Relaxed structures from a DFT study of interstitial O in amorphous In-Ga-Zn oxide (In:Ga:Zn = 2:3:1)

They can include metastable forms and reference structures, such as a clean host or a free molecule. Learned potentials proposed many of the starting structures, and made any amorphous part.

A periodic cell (Ga36In24O103Zn12), relaxed in r2SCAN:
175
Lattice="12.9819 0 0 0 12.9819 0 0 0 12.9819" pbc="T T T"
In 10.605 0.214 0.012
O 10.422 10.76 0.011
O 0.389 9.611 0.121
O 12.558 12.674 0.169
Ga 8.632 4.73 0.293
O 2.329 12.133 0.53
Ga 2.883 3.229 0.558
O 3.62 9.046 0.722
O 7.098 3.792 0.786
O 7.064 10.861 0.906
Ga 0.368 6.098 1.034
O 6.601 7.929 1.049
In 1.085 0.81 1.096
O 12.807 2.537 1.078
Ga 8.848 10.562 1.061
O 1.775 4.646 1.158
O 11.776 7.247 1.173
In 11.459 9.279 1.211
O 10.105 4.206 1.27
Ga 3.247 5.801 1.346
In 6.802 12.929 1.286
O 4.314 4.172 1.375
In 3.917 11.051 1.434
O 9.329 8.809 1.453
Zn 1.737 9.072 1.454
Ga 4.988 8.302 1.8
O 2.816 1.869 1.912
O 1.685 7.193 1.85
O 10.358 1.101 1.971
Ga 5.899 3.922 2.206
O 4.912 12.681 2.188
Ga 7.989 7.839 2.277
Ga 9.89 2.816 2.464
O 4.311 6.776 2.502
Ga 12.835 3.46 2.623
O 12.572 5.266 2.583
O 8.504 6.087 2.56
In 10.644 6.203 2.586
O 9.731 11.174 2.645
Ga 4.218 1.223 2.922
O 5.055 9.796 2.871
O 12.608 9.932 2.919
O 2.474 10.348 2.993
O 0.851 0.011 3.098
O 7.964 0.346 3.052
O 5.751 2.258 3.083
Ga 9.771 12.888 3.241
O 8.363 3.116 3.496
Ga 0.907 11.187 3.451
O 6.185 5.026 3.622
O 11.272 3.104 3.693
Zn 1.575 7.12 3.775
O 10.756 7.958 3.935
O 7.907 8.773 3.871
O 0.986 2.912 3.99
Ga 7.198 1.634 4.14
Ga 8.008 4.89 4.122
Zn 9.435 9.918 4.115
Ga 1.558 1.205 4.34
O 2.441 5.478 4.285
Ga 3.989 9.797 4.36
In 4.449 6.176 4.496
O 3.395 1.056 4.587
O 9.859 5.413 4.625
Ga 12.127 9.068 4.557
O 3.304 8.114 4.759
O 10.596 0.115 4.889
O 6.028 0.226 4.88
O 0.477 7.961 5.123
Ga 11.12 4.186 5.185
Ga 1.353 4.34 5.154
O 0.623 10.953 5.28
O 6.076 7.264 5.42
O 10.917 10.213 5.43
Zn 9.956 7.184 5.53
O 5.704 10.075 5.515
Ga 7.142 8.77 5.565
O 12.679 4.982 5.744
Zn 12.042 12.045 5.734
O 8.22 10.774 5.804
Ga 6.676 11.738 5.751
O 0.913 0.476 5.914
O 7.851 1.845 5.927
O 7.498 4.64 5.994
O 3.199 10.633 5.953
In 4.722 0.969 6.346
In 9.806 1.326 6.385
O 4.601 5.24 6.411
In 2.092 8.502 6.404
Ga 1.89 11.912 6.431
O 2.134 3.44 6.534
O 10.452 3.279 6.631
Ga 6.327 5.911 6.613
O 8.521 7.987 6.609
Ga 7.278 3.148 7.151
In 9.814 10.832 7.189
O 10.894 7.203 7.272
O 5.796 12.231 7.349
O 1.824 6.409 7.364
O 3.046 0.393 7.462
O 5.516 2.506 7.516
In 12.713 6.343 7.539
In 4.756 10.214 7.478
In 1.403 1.843 7.635
O 12.338 1.647 7.744
In 3.165 4.801 7.808
O 11.828 11.45 7.787
O 9.597 12.846 7.784
O 3.692 8.438 7.987
O 0.738 8.829 7.97
Ga 11.454 3.216 8.225
O 1.562 11.497 8.208
O 6.579 6.267 8.334
Ga 9.403 7.717 8.253
O 6.41 9.184 8.274
Ga 0.136 10.42 8.648
O 8.11 3.551 8.697
O 12.389 4.644 8.743
O 9.502 9.555 8.874
In 11.321 0.224 9.093
O 2.743 3.075 9.092
In 2.166 7.574 9.21
O 4.19 11.175 9.231
Ga 2.796 12.572 9.232
O 10.439 2.182 9.329
Zn 4.707 2.523 9.323
In 5.359 7.625 9.302
Zn 5.732 12.515 9.316
O 3.702 6.041 9.614
Zn 7.563 9.841 9.579
O 1.337 0.96 9.73
O 9.09 6.66 9.728
O 0.238 6.87 9.722
In 7.466 5.142 9.844
O 4.316 0.726 10.058
O 0.181 0.214 10.275
O 12.558 10.247 10.434
O 7.087 11.639 10.354
O 5.629 3.822 10.494
Ga 9.292 2.614 10.635
O 10.095 12.216 10.646
O 7.794 1.472 10.676
Ga 12.802 5.264 10.655
Ga 1.978 2.803 10.829
O 2.292 8.878 10.891
Ga 3.725 10.348 10.854
O 2.447 11.754 10.916
O 6.146 6.406 11.011
O 5.019 8.972 10.961
In 10.222 10.05 10.96
O 0.355 3.56 11.134
Ga 8.34 12.766 11.075
Ga 4.45 5.218 11.22
Ga 10.092 6.582 11.346
O 11.114 5.064 11.412
O 10.991 8.184 11.443
In 0.127 8.255 11.442
O 8.037 9.303 11.415
O 8.368 3.997 11.484
O 3.293 3.824 11.751
In 0.678 11.464 11.935
In 6.585 2.688 11.985
O 10.402 2.059 12.057
Zn 3.643 8.014 12.062
Zn 6.463 10.404 12.053
In 3.797 0.238 12.161
O 0.567 6.338 12.191
Zn 7.236 7.581 12.176
O 4.701 11.271 12.29
O 2.236 1.681 12.355
Zn 11.853 3.248 12.443
O 8.781 6.44 12.645
O 3.915 6.301 12.656
O 5.609 1.143 12.912
O 8.516 12.837 12.932

A periodic cell (Ga36In24O103Zn12), relaxed in HSE06:
175
Lattice="12.9819 0 0 0 12.9819 0 0 0 12.9819" pbc="T T T"
In 10.62 0.219 0.038
O 10.436 10.749 0.015
O 0.382 9.615 0.113
O 12.574 12.691 0.147
Ga 8.635 4.721 0.265
O 2.344 12.14 0.522
Ga 2.886 3.239 0.56
O 3.636 9.055 0.731
O 7.095 3.791 0.763
O 7.076 10.876 0.902
Ga 0.365 6.112 1.038
In 1.108 0.805 1.09
O 12.837 2.527 1.085
O 1.787 4.665 1.146
O 6.604 7.938 1.075
Ga 8.858 10.576 1.062
O 11.772 7.262 1.194
In 11.46 9.281 1.221
O 10.075 4.216 1.282
Ga 3.26 5.804 1.331
In 6.806 12.928 1.276
O 4.317 4.175 1.376
Zn 1.743 9.075 1.434
In 3.913 11.058 1.437
O 9.332 8.828 1.462
O 1.678 7.203 1.849
Ga 4.99 8.309 1.82
O 2.823 1.874 1.903
O 10.353 1.118 1.974
Ga 5.905 3.913 2.192
O 4.912 12.688 2.167
Ga 8.004 7.861 2.293
Ga 9.876 2.831 2.469
O 4.291 6.787 2.508
Ga 12.825 3.453 2.626
O 12.553 5.251 2.551
O 8.514 6.118 2.598
In 10.643 6.205 2.593
O 9.711 11.197 2.651
Ga 4.219 1.223 2.914
O 5.034 9.805 2.89
O 12.578 9.961 2.925
O 7.959 0.366 3.03
O 2.459 10.347 2.98
O 0.876 0.013 3.089
O 5.748 2.258 3.077
Ga 9.763 12.908 3.238
Ga 0.9 11.191 3.448
O 8.348 3.12 3.491
O 6.178 5.021 3.603
O 11.263 3.115 3.69
Zn 1.591 7.131 3.773
O 10.77 7.921 3.946
O 7.909 8.791 3.888
O 0.98 2.916 3.992
Ga 7.187 1.629 4.133
Ga 7.996 4.891 4.121
Zn 9.377 10.013 4.171
Ga 1.566 1.211 4.336
O 2.427 5.481 4.306
Ga 3.958 9.797 4.363
In 4.436 6.147 4.486
Ga 12.104 9.061 4.542
O 3.403 1.07 4.579
O 9.84 5.396 4.648
O 3.307 8.113 4.78
O 10.601 0.126 4.877
O 6.033 0.215 4.888
O 0.491 8.004 5.101
Ga 11.108 4.181 5.191
Ga 1.333 4.34 5.162
O 0.635 10.986 5.274
O 6.064 7.209 5.41
O 10.918 10.206 5.444
Zn 9.952 7.178 5.535
O 5.743 10.048 5.547
Ga 7.112 8.706 5.553
O 12.661 4.989 5.745
Zn 12.032 12.026 5.732
O 8.28 10.883 5.791
Ga 6.681 11.726 5.761
O 0.942 0.495 5.916
O 7.856 1.839 5.911
O 3.224 10.655 5.941
O 7.458 4.616 5.983
In 4.721 0.943 6.34
In 9.793 1.311 6.368
O 4.561 5.222 6.408
In 2.084 8.472 6.412
Ga 1.898 11.919 6.425
O 10.474 3.239 6.626
O 2.092 3.459 6.56
Ga 6.285 5.867 6.619
O 8.513 8.005 6.606
Ga 7.266 3.127 7.139
In 9.825 10.846 7.208
O 10.892 7.207 7.28
O 5.791 12.212 7.348
O 1.796 6.411 7.378
O 3.055 0.396 7.467
O 5.516 2.471 7.502
In 4.755 10.197 7.481
In 1.418 1.834 7.639
In 12.692 6.325 7.562
O 12.366 1.651 7.777
In 3.134 4.81 7.813
O 11.833 11.447 7.796
O 9.634 12.86 7.783
O 3.683 8.431 7.983
O 0.757 8.839 7.978
Ga 11.457 3.203 8.228
Ga 9.4 7.728 8.248
O 1.566 11.503 8.197
O 6.54 6.246 8.33
O 6.389 9.173 8.306
Ga 0.148 10.426 8.649
O 8.085 3.551 8.678
O 12.357 4.647 8.753
O 9.494 9.562 8.87
In 11.336 0.23 9.092
O 2.752 3.079 9.094
In 2.161 7.582 9.214
O 4.181 11.162 9.226
Ga 2.795 12.565 9.234
O 10.449 2.182 9.346
Zn 4.708 2.511 9.31
In 5.35 7.616 9.308
Zn 5.726 12.493 9.316
O 3.692 6.044 9.611
Zn 7.561 9.844 9.588
O 1.338 0.943 9.731
O 9.074 6.66 9.71
O 0.247 6.867 9.727
In 7.461 5.133 9.824
O 4.316 0.713 10.061
O 0.201 0.213 10.251
O 12.573 10.246 10.434
O 7.095 11.648 10.362
O 5.628 3.807 10.501
O 10.101 12.193 10.627
O 7.83 1.469 10.706
Ga 9.323 2.605 10.665
Ga 12.793 5.274 10.664
Ga 1.998 2.812 10.83
O 2.292 8.865 10.896
Ga 3.722 10.343 10.851
O 2.442 11.74 10.914
O 6.149 6.395 10.999
O 5.013 8.967 10.956
In 10.218 10.047 10.97
O 0.378 3.577 11.126
Ga 8.362 12.757 11.08
Ga 4.454 5.218 11.211
Ga 10.082 6.581 11.324
O 11.108 5.072 11.403
O 10.986 8.181 11.403
In 0.117 8.259 11.438
O 8.037 9.306 11.422
O 8.375 3.991 11.466
O 3.297 3.834 11.754
In 0.676 11.462 11.927
In 6.594 2.681 11.972
O 10.435 2.049 12.072
Zn 3.653 8.02 12.071
Zn 6.465 10.417 12.055
In 3.807 0.233 12.155
O 0.539 6.354 12.197
Zn 7.23 7.574 12.189
O 2.262 1.685 12.348
O 4.692 11.268 12.286
Zn 11.909 3.212 12.429
O 3.928 6.302 12.648
O 8.779 6.432 12.629
O 5.635 1.126 12.889
O 8.548 12.817 12.937

A periodic cell (Ga36In24O103Zn12, charge -1, net moment 1 μB), relaxed in r2SCAN:
175
Lattice="12.9819 0 0 0 12.9819 0 0 0 12.9819" pbc="T T T"
In 10.635 0.191 0.026
O 0.37 9.603 0.109
Ga 8.613 4.723 0.287
O 12.528 12.544 0.405
Ga 2.852 3.217 0.526
O 2.33 12.133 0.557
O 3.604 9.041 0.713
O 7.074 3.795 0.781
O 7.03 10.845 0.887
Ga 0.347 6.1 1.027
O 6.582 7.924 1.036
Ga 8.831 10.586 1.018
In 1.089 0.786 1.128
O 12.804 2.51 1.073
O 1.754 4.644 1.135
O 11.761 7.258 1.181
In 11.45 9.293 1.209
O 10.066 4.236 1.303
Ga 3.229 5.791 1.325
In 6.785 12.912 1.301
O 4.291 4.165 1.355
O 9.307 8.83 1.446
Zn 1.721 9.075 1.437
In 3.904 11.049 1.438
O 1.667 7.193 1.843
Ga 4.969 8.298 1.788
O 2.807 1.88 1.921
O 10.332 1.115 1.972
Ga 5.87 3.917 2.198
O 4.905 12.667 2.221
Ga 7.965 7.867 2.271
Ga 9.869 2.824 2.466
O 4.29 6.769 2.481
Ga 12.814 3.45 2.608
O 12.55 5.254 2.563
O 8.475 6.119 2.577
In 10.619 6.2 2.571
O 9.719 11.186 2.615
Ga 4.202 1.224 2.92
O 5.04 9.785 2.867
O 12.598 9.938 2.923
O 2.462 10.341 3.002
O 0.861 0.013 3.135
O 7.951 0.341 3.061
O 5.738 2.257 3.082
Ga 9.763 12.892 3.236
O 8.336 3.128 3.484
Ga 0.899 11.189 3.465
O 6.16 5.026 3.609
O 11.258 3.097 3.693
Zn 1.574 7.128 3.769
O 10.736 7.966 3.927
O 7.884 8.809 3.858
O 0.968 2.914 3.976
Ga 7.19 1.638 4.138
Ga 7.987 4.906 4.103
Zn 9.448 9.9 4.067
O 2.43 5.479 4.281
Ga 1.551 1.218 4.368
Ga 3.98 9.8 4.364
In 4.443 6.188 4.479
O 3.389 1.073 4.59
O 9.855 5.41 4.607
Ga 12.113 9.072 4.554
O 3.291 8.113 4.75
O 10.582 0.109 4.889
O 6.03 0.232 4.894
Ga 1.333 4.339 5.141
O 0.466 7.969 5.112
Ga 11.108 4.185 5.181
O 0.611 10.963 5.296
O 6.073 7.293 5.392
O 10.893 10.216 5.411
Zn 9.945 7.176 5.52
O 5.666 10.093 5.514
Ga 7.136 8.806 5.562
O 12.663 4.998 5.722
O 8.177 10.732 5.823
Ga 6.657 11.739 5.766
Zn 12.04 12.062 5.751
O 0.885 0.494 5.932
O 7.865 1.865 5.908
O 7.496 4.671 5.973
O 3.162 10.623 5.966
In 4.711 0.975 6.347
In 9.811 1.327 6.392
O 4.616 5.264 6.383
In 2.076 8.53 6.393
O 2.092 3.439 6.527
Ga 1.881 11.937 6.463
O 10.448 3.283 6.633
Ga 6.339 5.955 6.598
O 8.496 7.952 6.596
Ga 7.27 3.169 7.119
In 9.794 10.818 7.177
O 1.814 6.433 7.34
O 10.885 7.192 7.263
O 3.048 0.362 7.423
O 5.793 12.232 7.366
O 5.522 2.516 7.482
In 12.704 6.324 7.534
In 4.722 10.245 7.497
In 1.386 1.856 7.668
O 12.289 1.605 7.761
In 3.172 4.843 7.761
O 11.787 11.431 7.778
O 9.555 12.833 7.768
O 3.678 8.456 7.975
O 0.733 8.846 7.965
Ga 11.434 3.19 8.241
Ga 9.383 7.695 8.239
O 1.493 11.558 8.239
O 6.568 6.287 8.326
O 6.385 9.207 8.269
O 8.074 3.56 8.674
O 12.391 4.615 8.727
Ga 0.107 10.424 8.652
O 9.47 9.529 8.853
In 11.255 0.194 9.113
O 2.871 3.243 9.06
In 2.156 7.592 9.197
O 4.119 11.219 9.236
O 10.39 2.181 9.342
Zn 4.727 2.555 9.299
In 5.349 7.644 9.308
Zn 5.689 12.522 9.333
Ga 2.724 12.666 9.27
O 3.71 6.104 9.62
Zn 7.544 9.859 9.573
O 1.542 1.147 9.664
O 9.085 6.63 9.712
O 0.239 6.851 9.704
In 7.443 5.138 9.836
O 4.358 0.769 10.089
O 12.52 10.171 10.419
O 7.025 11.629 10.381
O 5.646 3.848 10.497
O 12.692 0.062 10.626
Ga 12.816 5.249 10.645
O 9.986 12.142 10.618
O 7.798 1.46 10.742
Ga 9.299 2.595 10.695
Ga 2.007 2.717 10.74
O 2.275 8.886 10.887
In 10.197 10.008 10.941
Ga 3.657 10.379 10.851
O 2.377 11.787 10.937
O 6.146 6.428 11.006
O 4.992 9.014 10.952
O 0.415 3.562 11.111
Ga 8.291 12.73 11.119
Ga 4.412 5.207 11.196
Ga 10.091 6.536 11.326
O 11.12 5.025 11.38
O 10.968 8.144 11.428
In 0.105 8.249 11.427
O 8.017 9.295 11.404
O 8.363 3.991 11.487
O 3.305 3.772 11.725
In 0.579 11.489 11.933
In 6.546 2.686 11.989
Zn 3.644 8.02 12.043
Zn 6.402 10.374 12.038
O 10.417 2.045 12.099
In 3.769 0.246 12.171
O 0.543 6.339 12.184
Zn 7.247 7.577 12.168
O 4.656 11.278 12.291
O 2.208 1.677 12.381
Zn 11.948 3.158 12.37
O 3.88 6.295 12.629
O 8.786 6.43 12.64
O 5.602 1.134 12.939
O 10.419 10.733 12.962
O 8.536 12.784 12.977

A periodic cell (Ga36In24O103Zn12, charge -1, net moment 1 μB), relaxed in HSE06:
175
Lattice="12.9819 0 0 0 12.9819 0 0 0 12.9819" pbc="T T T"
In 10.646 0.202 0.068
O 0.366 9.595 0.109
Ga 8.617 4.714 0.267
O 12.545 12.567 0.374
Ga 2.854 3.226 0.522
O 2.335 12.132 0.55
O 3.616 9.049 0.719
O 7.073 3.796 0.764
O 7.04 10.856 0.869
Ga 0.349 6.113 1.036
Ga 8.838 10.596 1.009
In 1.114 0.784 1.123
O 12.832 2.499 1.085
O 1.766 4.66 1.127
O 6.582 7.929 1.055
O 11.758 7.269 1.208
In 11.451 9.291 1.214
O 10.044 4.24 1.311
Ga 3.243 5.793 1.315
In 6.784 12.903 1.286
O 4.294 4.168 1.357
Zn 1.729 9.073 1.433
In 3.893 11.055 1.443
O 9.31 8.846 1.463
Ga 4.969 8.306 1.802
O 2.814 1.886 1.913
O 1.661 7.199 1.851
O 10.325 1.127 1.984
Ga 5.875 3.916 2.187
O 4.901 12.675 2.199
Ga 7.971 7.877 2.279
Ga 9.863 2.838 2.476
O 12.534 5.241 2.539
O 4.276 6.78 2.49
Ga 12.815 3.445 2.613
O 8.491 6.142 2.607
In 10.621 6.203 2.582
O 9.696 11.203 2.615
Ga 4.203 1.227 2.912
O 5.016 9.795 2.876
O 12.567 9.966 2.928
O 7.939 0.36 3.032
O 2.444 10.338 2.993
O 0.885 0.016 3.125
O 5.731 2.264 3.084
Ga 9.743 12.902 3.234
O 8.328 3.134 3.479
Ga 0.892 11.194 3.464
O 6.159 5.032 3.589
O 11.26 3.1 3.691
Zn 1.601 7.135 3.779
O 10.738 7.957 3.942
O 7.878 8.817 3.862
O 0.971 2.918 3.98
Ga 7.176 1.637 4.125
Ga 7.981 4.91 4.1
Zn 9.44 9.91 4.065
O 2.431 5.48 4.31
Ga 1.56 1.221 4.364
Ga 3.971 9.794 4.379
In 4.446 6.179 4.477
Ga 12.105 9.076 4.548
O 3.399 1.082 4.582
O 9.856 5.394 4.616
O 3.293 8.111 4.769
O 10.563 0.115 4.881
O 6.043 0.216 4.903
O 0.482 8.009 5.096
Ga 11.11 4.175 5.185
Ga 1.329 4.336 5.152
O 0.606 10.996 5.29
O 6.071 7.284 5.388
O 10.885 10.214 5.416
Zn 9.952 7.158 5.532
O 5.661 10.076 5.529
Ga 7.136 8.793 5.562
O 12.657 4.998 5.725
O 8.17 10.72 5.839
Ga 6.647 11.716 5.775
Zn 12.017 12.051 5.753
O 0.902 0.513 5.93
O 7.856 1.88 5.886
O 7.47 4.676 5.959
O 3.154 10.621 5.968
In 4.712 0.952 6.338
In 9.777 1.321 6.37
O 4.604 5.271 6.385
In 2.069 8.519 6.403
Ga 1.877 11.944 6.464
O 10.471 3.243 6.623
O 2.058 3.453 6.56
Ga 6.325 5.957 6.603
O 8.493 7.937 6.6
Ga 7.244 3.172 7.097
In 9.788 10.803 7.179
O 10.897 7.187 7.274
O 3.056 0.353 7.411
O 1.793 6.437 7.355
O 5.783 12.212 7.364
O 5.516 2.491 7.458
In 4.709 10.233 7.504
In 12.695 6.291 7.559
In 1.392 1.843 7.668
O 9.556 12.823 7.73
O 12.303 1.592 7.796
In 3.161 4.862 7.758
O 11.772 11.417 7.786
O 3.668 8.453 7.974
O 0.756 8.868 7.982
Ga 11.431 3.166 8.245
Ga 9.389 7.688 8.237
O 1.472 11.59 8.238
O 6.544 6.282 8.329
O 6.362 9.206 8.292
O 8.037 3.569 8.646
O 12.358 4.606 8.739
Ga 0.111 10.436 8.662
O 9.463 9.519 8.845
In 11.222 0.186 9.082
O 2.914 3.292 9.067
In 2.153 7.604 9.201
O 4.098 11.216 9.231
O 10.367 2.169 9.336
Zn 4.738 2.555 9.286
In 5.344 7.642 9.317
Zn 5.681 12.502 9.332
Ga 2.719 12.68 9.271
O 1.578 1.175 9.65
O 3.708 6.13 9.628
Zn 7.546 9.86 9.575
O 9.08 6.617 9.699
O 0.253 6.84 9.71
In 7.438 5.131 9.823
O 4.371 0.765 10.092
O 12.534 10.167 10.429
O 7.027 11.633 10.39
O 5.655 3.842 10.511
O 12.645 0.014 10.609
O 9.976 12.104 10.576
Ga 9.331 2.58 10.73
Ga 2.037 2.724 10.724
Ga 12.816 5.252 10.658
O 7.834 1.452 10.781
Ga 3.647 10.383 10.847
O 2.275 8.883 10.893
O 4.987 9.022 10.949
In 10.192 9.996 10.945
O 2.364 11.787 10.934
O 6.153 6.424 10.997
O 0.446 3.576 11.107
Ga 8.31 12.713 11.124
Ga 4.414 5.209 11.189
Ga 10.086 6.529 11.309
O 11.123 5.029 11.377
O 10.967 8.135 11.396
In 0.097 8.249 11.422
O 8.021 9.294 11.404
O 8.377 3.982 11.476
O 3.314 3.779 11.728
In 0.591 11.467 11.949
In 6.558 2.68 11.982
Zn 3.653 8.026 12.048
Zn 6.392 10.38 12.029
O 10.468 2.027 12.1
In 3.78 0.247 12.161
O 0.519 6.354 12.195
Zn 7.248 7.571 12.176
O 4.638 11.282 12.288
O 2.235 1.679 12.377
Zn 12.007 3.129 12.367
O 3.891 6.298 12.626
O 8.788 6.42 12.629
O 5.628 1.121 12.921
O 10.432 10.717 12.961
O 8.57 12.76 12.979

A periodic cell (Ga36In24O103Zn12, charge -2), relaxed in r2SCAN:
175
Lattice="12.9819 0 0 0 12.9819 0 0 0 12.9819" pbc="T T T"
O 0.379 9.602 0.099
Ga 8.617 4.72 0.266
Ga 2.854 3.217 0.527
O 2.436 12.196 0.629
O 3.611 9.043 0.721
O 12.591 12.417 0.699
O 7.081 3.794 0.773
Ga 8.885 10.679 0.902
O 7.044 10.852 0.851
Ga 0.35 6.12 1.025
O 6.585 7.935 1.022
O 12.843 2.51 1.072
O 1.763 4.65 1.137
In 1.128 0.774 1.179
O 11.773 7.291 1.181
In 11.466 9.338 1.217
O 4.305 4.169 1.344
O 10.059 4.295 1.324
Ga 3.237 5.79 1.318
In 6.833 12.903 1.291
O 9.312 8.895 1.39
Zn 1.726 9.099 1.433
In 3.949 11.052 1.463
O 1.674 7.208 1.837
Ga 4.975 8.292 1.786
O 10.361 1.148 1.911
O 2.841 1.902 1.942
Ga 5.879 3.914 2.193
Ga 7.986 7.94 2.241
O 4.971 12.659 2.264
Ga 9.89 2.836 2.438
O 12.552 5.26 2.547
In 10.618 6.216 2.547
O 4.293 6.766 2.476
Ga 12.833 3.456 2.604
O 8.475 6.191 2.599
O 9.768 11.203 2.553
Ga 4.23 1.214 2.921
O 5.053 9.769 2.878
O 12.618 9.946 2.939
O 7.995 0.351 3.038
O 2.473 10.347 3.022
O 5.757 2.262 3.089
O 0.922 0.033 3.194
Ga 9.827 12.915 3.161
O 8.35 3.147 3.451
Ga 0.909 11.208 3.477
O 6.168 5.032 3.594
O 11.275 3.098 3.684
Zn 1.585 7.141 3.761
O 7.893 8.879 3.831
O 10.734 7.989 3.91
O 0.987 2.931 3.979
Zn 9.473 9.944 4.026
Ga 7.22 1.64 4.12
Ga 8 4.928 4.077
O 2.44 5.49 4.284
Ga 1.583 1.248 4.412
Ga 3.98 9.805 4.373
In 4.456 6.189 4.471
O 3.424 1.089 4.601
O 9.878 5.403 4.582
Ga 12.112 9.084 4.559
O 3.293 8.114 4.744
O 10.617 0.119 4.834
O 6.074 0.236 4.92
Ga 1.348 4.35 5.148
O 0.468 7.978 5.102
Ga 11.127 4.187 5.174
O 0.605 10.988 5.313
O 6.07 7.325 5.353
O 10.882 10.224 5.417
Zn 9.947 7.172 5.487
Ga 7.147 8.832 5.534
O 5.649 10.107 5.521
O 12.677 5.013 5.71
Ga 6.657 11.733 5.796
Zn 12.018 12.056 5.769
O 7.9 1.903 5.873
O 7.511 4.703 5.949
O 8.158 10.697 5.868
O 0.893 0.53 5.964
O 3.144 10.621 5.983
In 9.845 1.335 6.339
In 4.713 0.966 6.352
O 4.654 5.287 6.377
In 2.079 8.523 6.386
O 2.098 3.436 6.53
Ga 1.874 11.955 6.484
O 10.504 3.271 6.635
Ga 6.38 6.011 6.578
O 8.45 7.857 6.555
Ga 7.266 3.186 7.079
O 10.878 7.156 7.233
In 9.784 10.829 7.216
O 1.818 6.423 7.328
O 3.056 0.346 7.433
O 5.779 12.226 7.392
O 5.524 2.518 7.463
In 12.703 6.301 7.536
In 4.697 10.258 7.519
In 1.384 1.866 7.7
In 3.203 4.854 7.742
O 9.582 12.861 7.703
O 11.774 11.423 7.804
O 12.284 1.55 7.851
O 0.733 8.827 7.95
O 3.674 8.454 7.969
Ga 9.355 7.637 8.196
Ga 11.43 3.144 8.283
O 6.569 6.314 8.318
O 6.368 9.237 8.283
O 1.453 11.576 8.254
O 8.056 3.56 8.635
Ga 0.098 10.395 8.635
O 12.392 4.587 8.725
O 9.437 9.443 8.791
O 2.905 3.293 9.059
In 11.21 0.148 9.216
In 2.16 7.58 9.19
Zn 4.728 2.549 9.285
In 5.356 7.663 9.32
O 4.041 11.226 9.262
Ga 2.671 12.678 9.308
O 10.37 2.171 9.4
Zn 5.626 12.513 9.358
O 3.724 6.118 9.618
Zn 7.554 9.909 9.567
O 1.568 1.179 9.667
O 9.085 6.572 9.677
O 0.25 6.831 9.691
In 7.429 5.121 9.809
O 4.35 0.785 10.129
O 9.68 11.882 10.266
O 12.514 10.133 10.387
O 6.9 11.612 10.444
O 5.653 3.839 10.487
Ga 12.825 5.24 10.636
Ga 2.033 2.706 10.731
O 7.836 1.426 10.825
Ga 9.32 2.587 10.778
O 2.257 8.863 10.886
O 4.954 9.024 10.95
In 10.193 9.942 10.883
Ga 3.579 10.388 10.881
O 6.145 6.418 11.001
O 2.266 11.786 10.979
O 0.443 3.566 11.113
Ga 8.259 12.654 11.12
O 12.074 12.954 11.095
Ga 4.418 5.207 11.187
Ga 10.086 6.5 11.29
O 11.129 5.003 11.368
O 10.976 8.091 11.358
In 0.106 8.248 11.425
O 7.997 9.269 11.382
O 8.344 4.001 11.473
O 3.326 3.767 11.726
In 0.413 11.533 11.942
In 6.538 2.68 11.986
Zn 3.638 8.02 12.049
Zn 6.353 10.336 12.03
In 3.762 0.246 12.201
O 10.375 2.154 12.234
O 0.541 6.336 12.181
Zn 7.256 7.572 12.156
O 4.613 11.265 12.289
O 2.206 1.689 12.4
Zn 11.986 3.167 12.37
O 3.88 6.294 12.623
O 8.797 6.428 12.626
In 10.83 0.215 12.898
O 10.504 10.708 12.861
O 5.633 1.115 12.954
O 8.676 12.667 12.96
